Relaxed structures: AuSn4 with Fe on 2 of 4 Au sites and Pb on 2 of 16 Sn sites

The cell and atoms relaxed within their starting symmetry. The learned potential PET-MAD chose the sites of any additives.

The crystal (AuFePbSn7), relaxed in r2SCAN:
10
Lattice="6.5364 -0.0063 0.0184 -0.0065 6.5505 -0.0562 0.0198 -3.3259 5.8219" pbc="T T T"
Sn 1.154 2.347 1.264
Sn 2.248 5.387 1.273
Sn 4.24 1.183 1.385
Sn 5.385 4.307 1.363
Pb 1.165 0.967 4.084
Sn 2.282 -2.183 4.301
Sn 5.347 -1.177 4.278
Sn 4.349 2.024 4.307
Au 6.54 -3.294 5.838
Fe 3.326 -0.064 5.754
